Relaxed crystal structures

V3O4 (P1), relaxed in r2SCAN+U:
{"group": "P1", "cell": {"a": 2.975, "b": 5.078, "c": 5.171, "alpha": 108.15, "beta": 90.41, "gamma": 91.48}, "sites": [["V", "1a", 0, 0, 0], ["V", "1a", 0.0132, 0.4983, 0.5016], ["V", "1a", 0.4851, 0.4885, 0.9952], ["O", "1a", 0.0025, 0.7165, 0.2037], ["O", "1a", 0.4956, 0.2411, 0.2368], ["O", "1a", 0.5149, 0.7517, 0.7669], ["O", "1a", 0.9821, 0.2649, 0.7809]]}

V7O8 (Cm), relaxed in r2SCAN+U:
{"group": "Cm", "cell": {"a": 8.497, "b": 8.518, "c": 5.977, "beta": 134.61}, "sites": [["V", "2a", 0, 0, 0], ["V", "2a", 0.001, 0, 0.5077], ["V", "2a", 0.4961, 0, 0.993], ["V", "4b", 0.228, 0.2526, 0.5027], ["V", "4b", 0.2397, 0.2519, 0.0024], ["O", "2a", 0.2243, 0, 0.4877], ["O", "2a", 0.2388, 0, 0.9897], ["O", "2a", 0.7617, 0, 0.5067], ["O", "2a", 0.7658, 0, 0.0187], ["O", "4b", 0.479, 0.2649, 0.5021], ["O", "4b", 0.4902, 0.2515, 0.0023]]}

VO (Cmcm), relaxed in r2SCAN+U:
{"group": "Cmcm", "cell": {"a": 3.122, "b": 4.992, "c": 15.431}, "sites": [["V", "4a", 0, 0, 0], ["V", "8f", 0, 0.3031, 0.1659], ["O", "4c", 0, 0.9575, 0.25], ["O", "8f", 0, 0.3483, 0.5829]]}
